Relaxed structures: amorphous Si0.5Zr0.5O1.45N0.36 on 4H-SiC

The learned potential PET-MAD made the insulator by melting and quenching. DFT then relaxed each cell, the stacks only partly.

A periodic stack with two interfaces, and hydrogen caps where the channel is cut (C120H24N16O64Si139Zr19), relaxed in r2SCAN:
382
Lattice="9.2284 5.328 0 -9.2284 5.328 0 0 0 44.7354" pbc="T T T"
Si 1.512 2.661 0.003
Si -6.164 5.316 0.024
Si -3.097 5.325 0.034
Si -0.008 5.315 0.019
Si 6.089 5.302 0.018
Si 3.05 5.309 0.082
Si 1.511 7.981 0.055
C -0.054 1.781 0.506
C -1.559 4.397 0.519
C 3.047 1.76 0.622
C -3.108 7.112 0.578
C 3.055 7.088 0.639
C 6.119 7.102 0.559
C -1.566 9.738 0.568
C 1.522 9.774 0.625
C -4.632 4.436 0.671
C 1.508 4.424 0.66
C 4.586 4.418 0.683
C -0.015 7.08 0.698
Si -3.075 1.783 2.478
Si -0.017 1.784 2.464
Si -7.691 4.444 2.516
Si -4.617 4.436 2.534
Si -1.54 4.419 2.47
Si 1.531 4.438 2.531
Si 4.611 4.434 2.539
Si -6.157 7.099 2.515
Si -3.082 7.109 2.503
Si -0.002 7.099 2.542
Si 3.076 7.099 2.526
Si -1.542 9.759 2.494
C -1.538 0.888 3.142
C 1.538 0.888 3.142
C -6.152 3.552 3.142
C -3.076 3.552 3.142
C 0 3.552 3.142
C 3.076 3.552 3.142
C 6.152 3.552 3.142
C -4.614 6.216 3.142
C -1.538 6.216 3.142
C 1.538 6.216 3.142
C 4.614 6.216 3.142
C 0 8.88 3.142
Si -1.538 0.888 5.036
Si 1.538 0.888 5.036
Si -6.152 3.552 5.036
Si -3.076 3.552 5.036
Si 0 3.552 5.036
Si 3.076 3.552 5.036
Si 6.152 3.552 5.036
Si -4.614 6.216 5.036
Si -1.538 6.216 5.036
Si 1.538 6.216 5.036
Si 4.614 6.216 5.036
Si 0 8.88 5.036
C -3.076 1.776 5.666
C 0 1.776 5.666
C 3.076 1.776 5.666
C -7.69 4.44 5.666
C -4.614 4.44 5.666
C -1.538 4.44 5.666
C 1.538 4.44 5.666
C 4.614 4.44 5.666
C 7.69 4.44 5.666
C -3.076 7.104 5.666
C 0 7.104 5.666
C 3.076 7.104 5.666
Si -3.076 1.776 7.554
Si 0 1.776 7.554
Si 3.076 1.776 7.554
Si -7.69 4.44 7.554
Si -4.614 4.44 7.554
Si -1.538 4.44 7.554
Si 1.538 4.44 7.554
Si 4.614 4.44 7.554
Si 7.69 4.44 7.554
Si -3.076 7.104 7.554
Si 0 7.104 7.554
Si 3.076 7.104 7.554
C 0 0 8.178
C -4.614 2.664 8.178
C -1.538 2.664 8.178
C 1.538 2.664 8.178
C 4.614 2.664 8.178
C -6.152 5.328 8.178
C -3.076 5.328 8.178
C 0 5.328 8.178
C 3.076 5.328 8.178
C 6.152 5.328 8.178
C -1.538 7.992 8.178
C 1.538 7.992 8.178
Si 0 0 10.071
Si -4.614 2.664 10.071
Si -1.538 2.664 10.071
Si 1.538 2.664 10.071
Si 4.614 2.664 10.071
Si -6.152 5.328 10.071
Si -3.076 5.328 10.071
Si 0 5.328 10.071
Si 3.076 5.328 10.071
Si 6.152 5.328 10.071
Si -1.538 7.992 10.071
Si 1.538 7.992 10.071
C -3.076 1.776 10.702
C 0 1.776 10.702
C 3.076 1.776 10.702
C -7.69 4.44 10.702
C -4.614 4.44 10.702
C -1.538 4.44 10.702
C 1.538 4.44 10.702
C 4.614 4.44 10.702
C 7.69 4.44 10.702
C -3.076 7.104 10.702
C 0 7.104 10.702
C 3.076 7.104 10.702
H -3.076 1.776 11.772
H 0 1.776 11.772
H 3.076 1.776 11.772
H -7.69 4.44 11.772
H -4.614 4.44 11.772
H -1.538 4.44 11.772
H 1.538 4.44 11.772
H 4.614 4.44 11.772
H 7.69 4.44 11.772
H -3.076 7.104 11.772
H 0 7.104 11.772
H 3.076 7.104 11.772
H -3.076 1.776 15.632
H 0 1.776 15.632
H 3.076 1.776 15.632
H -7.69 4.44 15.632
H -4.614 4.44 15.632
H -1.538 4.44 15.632
H 1.538 4.44 15.632
H 4.614 4.44 15.632
H 7.69 4.44 15.632
H -3.076 7.104 15.632
H 0 7.104 15.632
H 3.076 7.104 15.632
C -3.076 1.776 16.702
C 0 1.776 16.702
C 3.076 1.776 16.702
C -7.69 4.44 16.702
C -4.614 4.44 16.702
C -1.538 4.44 16.702
C 1.538 4.44 16.702
C 4.614 4.44 16.702
C 7.69 4.44 16.702
C -3.076 7.104 16.702
C 0 7.104 16.702
C 3.076 7.104 16.702
Si 0 0 17.333
Si -4.614 2.664 17.333
Si -1.538 2.664 17.333
Si 1.538 2.664 17.333
Si 4.614 2.664 17.333
Si -6.152 5.328 17.333
Si -3.076 5.328 17.333
Si 0 5.328 17.333
Si 3.076 5.328 17.333
Si 6.152 5.328 17.333
Si -1.538 7.992 17.333
Si 1.538 7.992 17.333
C 0 0 19.227
C -4.614 2.664 19.227
C -1.538 2.664 19.227
C 1.538 2.664 19.227
C 4.614 2.664 19.227
C -6.152 5.328 19.227
C -3.076 5.328 19.227
C 0 5.328 19.227
C 3.076 5.328 19.227
C 6.152 5.328 19.227
C -1.538 7.992 19.227
C 1.538 7.992 19.227
Si -3.076 1.776 19.85
Si 0 1.776 19.85
Si 3.076 1.776 19.85
Si -7.69 4.44 19.85
Si -4.614 4.44 19.85
Si -1.538 4.44 19.85
Si 1.538 4.44 19.85
Si 4.614 4.44 19.85
Si 7.69 4.44 19.85
Si -3.076 7.104 19.85
Si 0 7.104 19.85
Si 3.076 7.104 19.85
C -3.076 1.776 21.738
C 0 1.776 21.738
C 3.076 1.776 21.738
C -7.69 4.44 21.738
C -4.614 4.44 21.738
C -1.538 4.44 21.738
C 1.538 4.44 21.738
C 4.614 4.44 21.738
C 7.69 4.44 21.738
C -3.076 7.104 21.738
C 0 7.104 21.738
C 3.076 7.104 21.738
Si -1.538 0.888 22.369
Si 1.538 0.888 22.369
Si -6.152 3.552 22.369
Si -3.076 3.552 22.369
Si 0 3.552 22.369
Si 3.076 3.552 22.369
Si 6.152 3.552 22.369
Si -4.614 6.216 22.369
Si -1.538 6.216 22.369
Si 1.538 6.216 22.369
Si 4.614 6.216 22.369
Si 0 8.88 22.369
C -1.538 0.888 24.262
C 1.538 0.888 24.262
C -6.152 3.552 24.262
C -3.076 3.552 24.262
C 0 3.552 24.262
C 3.076 3.552 24.262
C 6.152 3.552 24.262
C -4.614 6.216 24.262
C -1.538 6.216 24.262
C 1.538 6.216 24.262
C 4.614 6.216 24.262
C 0 8.88 24.262
Si -3.072 1.785 24.908
Si 0.01 1.776 24.878
Si 3.078 1.778 24.866
Si -4.604 4.438 24.884
Si -1.528 4.434 24.901
Si 1.533 4.443 24.914
Si 4.615 4.438 24.887
Si 7.694 4.449 24.906
Si -3.065 7.107 24.903
Si 0.008 7.106 24.926
Si 3.072 7.106 24.905
Si 1.542 9.761 24.886
C 0.05 1.783 26.747
C -6.129 7.113 26.724
C -3.055 1.808 26.816
C -7.663 4.432 26.768
C -4.573 4.449 26.759
C -1.492 4.426 26.79
C 4.628 4.439 26.771
C 1.539 4.455 26.831
C 7.713 4.488 26.82
C -3.028 7.118 26.817
C 3.082 7.111 26.804
C 0.027 7.125 26.854
Si -6.123 5.337 27.328
Si -1.467 2.648 27.435
Si -4.614 2.686 27.42
Si 1.582 2.656 27.378
Si -3.009 5.309 27.384
Si 3.096 5.336 27.412
Si -9.155 5.369 27.383
Si 6.139 5.363 27.396
Si -4.599 7.982 27.366
Si -0.008 5.346 27.497
Si -1.499 8.046 27.451
Si 1.575 8.016 27.489
O -6.05 5.36 28.944
O -1.216 2.547 29.037
O 1.673 2.59 29.041
O -2.935 5.302 29.028
O -8.957 5.423 29.041
O 5.934 5.423 29.01
O -4.702 7.868 29.013
O 4.424 8.032 29.044
O 3.11 5.276 29.052
O -0.163 5.4 29.145
O -1.367 8.252 29.099
O 1.597 8.135 29.178
Zr -4.546 5.909 30.09
Zr 3.182 3.704 30.313
Zr -0.204 9.258 30.322
Zr 0.181 2.148 30.477
Si 6.096 5.536 30.599
Zr 3.227 7.891 30.607
O 7.699 5.43 30.857
Zr -0.949 5.411 30.959
N 1.255 3.866 31.221
O -5.306 4.433 31.341
N 5.117 4.319 31.395
N 5.45 6.961 31.446
O -1.398 3.288 31.506
O -2.757 6.329 31.495
N -5.493 7.191 31.493
O -0.138 7.268 31.455
O 1.596 8.962 31.791
N 2.745 6.123 31.96
O 0.937 0.976 32.097
Si -2.547 2.476 32.331
Si 1.601 4.905 32.522
Zr -3.802 7.752 32.562
Zr -6.448 5.631 32.657
Si 0.489 8.135 32.729
Zr 4.504 5.613 32.922
O -0.699 9.232 32.925
O 0.108 5.338 33.067
O -2.006 1.298 33.313
O -3.184 3.659 33.268
O 2.618 4.193 33.649
O -5.723 3.676 33.901
N -4.995 6.721 34.003
O 5.256 3.998 34.066
Zr 8.709 5.624 34.242
N 1.079 7.615 34.238
Si -4.191 3.56 34.498
O -7.691 4.958 34.567
O -2.315 6.62 34.737
Si 2.131 8.787 34.893
O 5.115 7.37 35.106
Zr 3.675 3.506 35.244
Zr -0.303 6.221 35.157
Si -3.855 6.311 35.206
O -0.158 1.938 35.329
O -3.908 4.712 35.586
O 0.416 4.482 35.762
O 8.075 4.738 35.908
O 3.647 5.459 35.865
O 2.161 2.496 36.323
Si 0.569 2.966 36.302
Si 4.053 6.937 36.308
N 2.881 8.25 36.349
O -4.38 7.277 36.43
O -0.068 7.037 36.923
Si 8.059 4.984 37.507
O 6.976 6.191 37.83
O 0.077 2.991 37.874
O -8.92 5.487 38.034
N 4.489 7.227 37.977
Si 3.327 8.611 38.001
O 3.511 3.875 38.136
Zr -5.805 7.242 38.06
O -1.828 4.764 38.23
O -5.195 4.734 38.281
N -1.521 8.95 38.461
Si -0.385 4.242 38.8
O 0.838 5.332 38.924
Si 5.825 6.547 38.9
Zr -0.054 7.439 38.855
O 2.078 8.128 38.953
O -4.237 7.168 39.341
O 2.068 1.471 39.365
Zr 3.042 5.21 39.535
Zr -3.303 5.394 39.459
Si 0.782 0.548 39.562
N 5.287 5.267 39.882
Zr -2.817 8.719 39.944
O -1.85 6.753 39.962
O -2.841 2.296 40.129
O -0.755 3.85 40.362
N -0.428 1.188 40.621
N 1.02 9.867 40.624
O 3.456 6.807 40.817
O 2.938 3.837 40.933
O -4.51 4.552 40.932
O 0.538 7.115 40.955
Si -1.33 2.52 41.086
O -1.64 9.485 41.337
Zr 2.29 8.398 41.35
Si -0.327 10.388 41.555
Zr 5.345 6.633 41.821
Si 2.998 3.622 42.515
Si -4.567 4.513 42.537
Si 0.064 6.986 42.51
N -1.913 2.461 42.67
N -4.811 2.868 42.984
O 1.697 2.829 43.099
O 4.329 2.821 43.075
O -5.969 5.217 43.089
O -3.28 5.289 43.13
O 5.864 5.313 43.137
O 0.068 5.462 43.105
O -1.338 7.629 43.104
N 1.368 7.91 43.106
O -0.002 10.63 43.104
O 3.067 5.135 43.17
Si -1.628 2.614 44.427
Si 4.564 2.674 44.727
Si -1.526 7.931 44.722
Si 4.551 7.999 44.73
Si -0.024 10.638 44.718
